Relaxed structures: P63mc CdS(10-10) on Pm-3m BaZrO3(100)

3 cells of CdS(10-10) on 5 of BaZrO3(100), with [1-210] along [010]; the film is strained by +3.4% and +1.1% in the plane and −2.1% along its normal. The learned potential PET-MAD placed the film on the substrate, for up to three pairs of terminations. DFT then relaxed up to 6 Å on each side of the interface, with the rest of the substrate held and the rest of the film rigid, and the same atoms of each slab alone.

The interface (25 Ba, 36 Cd, 75 O, 36 S and 25 Zr atoms), relaxed in r2SCAN+rVV10:
197
Lattice="4.1947 0 0 0 20.9735 0 0 0 53.76" pbc="T T F"
O 0.002 2.095 6.962
Zr 2.095 2.093 6.99
O 2.101 4.192 6.963
O 0.002 6.289 6.962
Zr 2.095 6.288 6.99
O 2.101 8.387 6.963
O 0.002 10.484 6.962
Zr 2.095 10.483 6.99
O 2.101 12.582 6.963
O 0.002 14.679 6.962
Zr 2.095 14.677 6.99
O 2.101 16.776 6.963
O 0.002 18.873 6.962
Zr 2.095 18.872 6.99
O 2.101 20.971 6.963
Ba 4.193 4.192 8.897
Ba 4.193 8.387 8.897
Ba 4.193 12.581 8.897
Ba 4.193 16.776 8.897
Ba 4.193 20.971 8.897
O 2.1 2.096 8.973
O 2.1 6.29 8.973
O 2.1 10.485 8.973
O 2.1 14.68 8.973
O 2.1 18.875 8.973
O 2.1 -0.001 11.085
O 0.001 2.095 11.084
Zr 2.095 2.096 11.093
O 2.1 4.194 11.085
O 0.001 6.289 11.084
Zr 2.095 6.291 11.093
O 2.1 8.388 11.085
O 0.001 10.484 11.084
Zr 2.095 10.486 11.093
O 2.1 12.583 11.085
O 0.001 14.679 11.084
Zr 2.095 14.68 11.093
O 2.1 16.778 11.085
O 0.001 18.873 11.084
Zr 2.095 18.875 11.093
Ba 0 0 13.168
O 2.097 2.097 13.168
Ba 0 4.195 13.168
O 2.097 6.292 13.168
Ba 0 8.389 13.168
O 2.097 10.487 13.168
Ba 0 12.584 13.168
O 2.097 14.681 13.168
Ba 0 16.779 13.168
O 2.097 18.876 13.168
O 2.097 0 15.265
O 0 2.097 15.265
Zr 2.097 2.097 15.265
O 2.097 4.195 15.265
O 0 6.292 15.265
Zr 2.097 6.292 15.265
O 2.097 8.389 15.265
O 0 10.487 15.265
Zr 2.097 10.487 15.265
O 2.097 12.584 15.265
O 0 14.681 15.265
Zr 2.097 14.681 15.265
O 2.097 16.779 15.265
O 0 18.876 15.265
Zr 2.097 18.876 15.265
Ba 0 0 17.363
O 2.097 2.097 17.363
Ba 0 4.195 17.363
O 2.097 6.292 17.363
Ba 0 8.389 17.363
O 2.097 10.487 17.363
Ba 0 12.584 17.363
O 2.097 14.681 17.363
Ba 0 16.779 17.363
O 2.097 18.876 17.363
O 2.097 0 19.46
O 0 2.097 19.46
Zr 2.097 2.097 19.46
O 2.097 4.195 19.46
O 0 6.292 19.46
Zr 2.097 6.292 19.46
O 2.097 8.389 19.46
O 0 10.487 19.46
Zr 2.097 10.487 19.46
O 2.097 12.584 19.46
O 0 14.681 19.46
Zr 2.097 14.681 19.46
O 2.097 16.779 19.46
O 0 18.876 19.46
Zr 2.097 18.876 19.46
O 2.097 2.022 21.503
Ba 0 4.181 21.52
Ba 4.194 12.596 21.544
O 2.099 14.642 21.499
Ba 4.194 16.791 21.517
Ba 0 20.961 21.514
O 2.097 6.392 21.595
Ba 0 8.376 21.584
O 2.097 10.44 21.627
O 2.097 18.937 21.569
O 2.096 4.181 23.416
O 2.096 16.806 23.459
O 4.194 2.043 23.564
Zr 2.096 2.069 23.616
O 0.001 14.654 23.57
Zr 2.097 14.716 23.611
Zr 2.096 6.235 23.734
O 4.194 6.322 23.742
O 2.097 12.588 23.684
Zr 2.097 18.858 23.693
O 4.194 18.881 23.733
O 2.096 20.945 23.742
Zr 2.096 10.517 23.759
O 4.194 10.458 23.774
O 2.096 8.374 23.946
Ba 4.194 4 25.533
Ba 4.192 0.083 25.642
O 2.098 2.253 25.602
O 2.104 14.939 25.574
Ba 0.001 16.716 25.635
Ba 4.192 8.426 25.736
Ba 4.189 12.822 25.68
O 2.097 5.782 25.79
O 2.097 18.678 25.816
O 2.097 10.679 25.885
Cd 2.095 5.318 27.996
Cd 2.091 11.127 28.03
Cd 2.094 18.739 28.037
S 2.092 0.289 28.228
S 2.091 7.784 28.265
S 2.085 13.718 28.339
S 4.192 3.996 28.904
S 4.191 17.552 28.997
Cd 4.189 1.315 29.249
Cd 4.182 14.84 29.167
S 4.189 10.708 29.301
Cd 4.189 8.219 29.601
Cd 4.189 4.573 31.439
Cd 4.189 18.616 31.425
S 4.188 0.272 31.572
Cd 4.189 11.784 31.599
S 4.187 14.303 31.648
S 4.187 7.113 31.791
Cd 2.09 1.202 32.684
S 2.091 3.794 32.669
Cd 2.09 8.193 32.684
S 2.091 10.785 32.669
Cd 2.09 15.185 32.684
S 2.091 17.776 32.669
Cd 2.091 4.697 35.045
Cd 2.091 11.688 35.045
Cd 2.091 18.68 35.045
S 2.091 0.297 35.063
S 2.091 7.288 35.063
S 2.091 14.28 35.063
Cd 4.187 1.202 36.2
S 4.189 3.794 36.184
Cd 4.187 8.193 36.2
S 4.189 10.785 36.184
Cd 4.187 15.185 36.2
S 4.189 17.776 36.184
S 4.188 0.297 38.579
Cd 4.189 4.697 38.561
S 4.188 7.288 38.579
Cd 4.189 11.688 38.561
S 4.188 14.28 38.579
Cd 4.189 18.68 38.561
Cd 2.09 1.202 39.716
S 2.091 3.794 39.7
Cd 2.09 8.193 39.716
S 2.091 10.785 39.7
Cd 2.09 15.185 39.716
S 2.091 17.776 39.7
S 2.091 0.297 42.095
Cd 2.091 4.697 42.077
S 2.091 7.288 42.095
Cd 2.091 11.688 42.077
S 2.091 14.28 42.095
Cd 2.091 18.68 42.077
Cd 4.188 1.256 43.16
S 4.189 3.822 43.222
Cd 4.188 8.247 43.16
S 4.189 10.813 43.222
Cd 4.188 15.238 43.16
S 4.189 17.805 43.222
S 4.189 0.383 45.587
S 4.189 7.375 45.587
S 4.189 14.366 45.587
Cd 4.191 4.739 45.661
Cd 4.191 11.73 45.661
Cd 4.191 18.721 45.661
Cd 2.091 1.669 46.131
Cd 2.091 8.66 46.131
Cd 2.091 15.652 46.131
S 2.094 3.988 46.817
S 2.094 10.979 46.817
S 2.094 17.97 46.817

The strained slab of P63mc CdS(10-10) alone (36 Cd and 36 S atoms), relaxed in r2SCAN+rVV10:
72
Lattice="4.1947 0 0 0 20.9735 0 0 0 32" pbc="T T F"
S 2.092 0.425 6.567
S 2.091 7.417 6.568
S 2.09 14.41 6.567
Cd 2.087 5.098 7.251
Cd 2.088 12.091 7.25
Cd 2.088 19.08 7.25
Cd 4.188 1.18 7.718
Cd 4.189 8.171 7.718
Cd 4.188 15.164 7.718
S 4.186 3.816 7.794
S 4.187 10.807 7.793
S 4.186 17.798 7.792
S 4.185 0.265 10.16
Cd 4.186 4.69 10.218
S 4.185 7.256 10.159
Cd 4.187 11.681 10.218
S 4.185 14.249 10.159
Cd 4.186 18.672 10.218
Cd 2.087 1.14 11.3
S 2.089 3.732 11.285
Cd 2.087 8.132 11.3
S 2.089 10.723 11.285
Cd 2.087 15.123 11.3
S 2.089 17.714 11.285
S 2.088 0.235 13.679
Cd 2.089 4.635 13.662
S 2.088 7.226 13.679
Cd 2.089 11.627 13.662
S 2.088 14.218 13.679
Cd 2.089 18.618 13.662
Cd 4.185 1.14 14.816
S 4.186 3.732 14.801
Cd 4.185 8.132 14.816
S 4.186 10.723 14.801
Cd 4.185 15.123 14.816
S 4.186 17.714 14.801
S 4.185 0.235 17.195
Cd 4.186 4.635 17.177
S 4.185 7.226 17.195
Cd 4.186 11.627 17.177
S 4.185 14.218 17.195
Cd 4.186 18.618 17.177
Cd 2.087 1.14 18.332
S 2.089 3.732 18.317
Cd 2.087 8.132 18.332
S 2.089 10.723 18.317
Cd 2.087 15.123 18.332
S 2.089 17.714 18.317
S 2.088 0.235 20.711
Cd 2.089 4.635 20.693
S 2.088 7.226 20.711
Cd 2.089 11.627 20.693
S 2.088 14.218 20.711
Cd 2.089 18.618 20.693
Cd 4.185 1.194 21.776
S 4.186 3.76 21.838
Cd 4.185 8.185 21.776
S 4.186 10.752 21.838
Cd 4.185 15.176 21.776
S 4.186 17.743 21.838
S 4.186 0.322 24.203
S 4.186 7.313 24.203
S 4.186 14.304 24.203
Cd 4.189 4.677 24.277
Cd 4.189 11.668 24.277
Cd 4.189 18.659 24.277
Cd 2.088 1.607 24.747
Cd 2.088 8.598 24.747
Cd 2.088 15.59 24.747
S 2.091 3.926 25.433
S 2.091 10.917 25.433
S 2.091 17.908 25.433

The interface (25 Ba, 36 Cd, 75 O, 36 S and 25 Zr atoms), relaxed in r2SCAN+rVV10:
197
Lattice="4.1947 0 0 0 20.9735 0 0 0 53.76" pbc="T T F"
O 2.089 2.092 6.915
O 2.089 6.287 6.915
O 2.089 10.481 6.915
O 2.089 14.676 6.915
O 2.089 18.871 6.915
Ba 0.007 0.002 7.065
Ba 0.007 4.197 7.065
Ba 0.007 8.392 7.065
Ba 0.007 12.586 7.065
Ba 0.007 16.781 7.065
Zr 2.098 2.097 8.957
O 4.193 2.091 8.982
O 2.095 4.192 8.982
Zr 2.098 6.291 8.957
O 4.193 6.285 8.982
O 2.095 8.387 8.982
Zr 2.098 10.486 8.957
O 4.193 10.48 8.982
O 2.095 12.582 8.982
Zr 2.098 14.681 8.957
O 4.193 14.675 8.982
O 2.095 16.776 8.982
Zr 2.098 18.876 8.957
O 4.193 18.869 8.982
O 2.095 20.971 8.982
Ba 0 -0.001 11.13
O 2.097 2.096 11.107
Ba 0 4.194 11.13
O 2.097 6.29 11.107
Ba 0 8.389 11.13
O 2.097 10.485 11.107
Ba 0 12.583 11.13
O 2.097 14.68 11.107
Ba 0 16.778 11.13
O 2.097 18.875 11.107
O 2.097 0 13.197
O 0 2.097 13.197
Zr 2.097 2.097 13.197
O 2.097 4.195 13.197
O 0 6.292 13.197
Zr 2.097 6.292 13.197
O 2.097 8.389 13.197
O 0 10.487 13.197
Zr 2.097 10.487 13.197
O 2.097 12.584 13.197
O 0 14.681 13.197
Zr 2.097 14.681 13.197
O 2.097 16.779 13.197
O 0 18.876 13.197
Zr 2.097 18.876 13.197
Ba 0 0 15.294
O 2.097 2.097 15.294
Ba 0 4.195 15.294
O 2.097 6.292 15.294
Ba 0 8.389 15.294
O 2.097 10.487 15.294
Ba 0 12.584 15.294
O 2.097 14.681 15.294
Ba 0 16.779 15.294
O 2.097 18.876 15.294
O 2.097 0 17.391
O 0 2.097 17.391
Zr 2.097 2.097 17.391
O 2.097 4.195 17.391
O 0 6.292 17.391
Zr 2.097 6.292 17.391
O 2.097 8.389 17.391
O 0 10.487 17.391
Zr 2.097 10.487 17.391
O 2.097 12.584 17.391
O 0 14.681 17.391
Zr 2.097 14.681 17.391
O 2.097 16.779 17.391
O 0 18.876 17.391
Zr 2.097 18.876 17.391
Ba 0 0 19.489
O 2.097 2.097 19.489
Ba 0 4.195 19.489
O 2.097 6.292 19.489
Ba 0 8.389 19.489
O 2.097 10.487 19.489
Ba 0 12.584 19.489
O 2.097 14.681 19.489
Ba 0 16.779 19.489
O 2.097 18.876 19.489
O 2.096 0.004 21.501
O 2.099 12.579 21.515
O 0.003 2.117 21.58
Zr 2.094 2.081 21.573
O 2.088 4.192 21.586
Zr 2.076 6.292 21.561
O 4.17 6.289 21.581
O 2.088 8.387 21.616
O 0.007 10.459 21.586
Zr 2.1 10.509 21.587
O 0.007 14.701 21.557
Zr 2.101 14.663 21.579
O 2.094 16.788 21.629
Zr 2.088 18.89 21.554
O 4.185 18.871 21.567
Ba 4.175 16.761 23.645
Ba 4.172 0.033 23.746
O 2.148 1.998 23.68
Ba 4.157 4.108 23.674
O 1.988 6.231 23.699
Ba 4.162 8.455 23.693
O 2.155 10.608 23.713
O 2.146 14.535 23.677
O 2.061 19.088 23.674
Ba 0.014 12.594 23.813
O 2.075 16.817 25.339
O 0.063 2.083 25.537
O 2.033 8.35 25.471
O 2.051 4.207 25.586
O 0.071 10.495 25.619
O 0.058 14.687 25.599
Zr 2.03 18.839 25.631
Zr 2.096 2.147 25.747
Zr 1.953 6.269 25.66
Zr 2.087 14.801 25.706
O 4.158 18.855 25.68
Zr 2.122 10.418 25.753
O 4.042 6.367 26.046
O 2.18 20.945 25.984
O 2.224 12.602 26.055
Cd 2.966 13.041 28.115
Cd 3.04 20.722 28.097
Cd 3.645 7.056 28.224
S 2.753 9.378 28.292
S 2.622 15.655 28.259
S 2.784 2.245 28.364
S 0.845 19.47 29.034
S 1.377 5.769 29.113
Cd 0.528 16.801 29.085
Cd 0.693 3.247 29.318
S 0.812 12.535 29.382
Cd 0.649 10.059 29.527
Cd 0.773 20.454 31.473
S 0.751 2.111 31.624
Cd 0.782 6.464 31.558
S 0.745 16.173 31.595
Cd 0.763 13.642 31.666
S 0.753 9.004 31.777
Cd 2.863 3.036 32.734
S 2.864 5.628 32.718
Cd 2.863 10.027 32.734
S 2.864 12.619 32.718
Cd 2.863 17.018 32.734
S 2.864 19.61 32.718
S 2.864 2.131 35.112
Cd 2.864 6.531 35.095
S 2.864 9.122 35.112
Cd 2.864 13.522 35.095
S 2.864 16.113 35.112
Cd 2.864 20.514 35.095
Cd 0.765 3.036 36.25
S 0.767 5.628 36.234
Cd 0.765 10.027 36.25
S 0.767 12.619 36.234
Cd 0.765 17.018 36.25
S 0.767 19.61 36.234
S 0.766 2.131 38.628
Cd 0.767 6.531 38.611
S 0.766 9.122 38.628
Cd 0.767 13.522 38.611
S 0.766 16.113 38.628
Cd 0.767 20.514 38.611
Cd 2.863 3.036 39.766
S 2.864 5.628 39.75
Cd 2.863 10.027 39.766
S 2.864 12.619 39.75
Cd 2.863 17.018 39.766
S 2.864 19.61 39.75
S 2.864 2.131 42.144
Cd 2.864 6.531 42.127
S 2.864 9.122 42.144
Cd 2.864 13.522 42.127
S 2.864 16.113 42.144
Cd 2.864 20.514 42.127
Cd 0.766 3.09 43.21
Cd 0.766 10.081 43.21
Cd 0.766 17.072 43.21
S 0.767 5.656 43.272
S 0.767 12.648 43.272
S 0.767 19.639 43.272
S 0.767 2.217 45.637
S 0.767 9.209 45.637
S 0.767 16.2 45.637
Cd 0.77 6.573 45.711
Cd 0.77 13.564 45.711
Cd 0.77 20.555 45.711
Cd 2.864 3.503 46.181
Cd 2.864 10.494 46.181
Cd 2.864 17.485 46.181
S 2.867 5.822 46.867
S 2.867 12.813 46.867
S 2.867 19.804 46.867
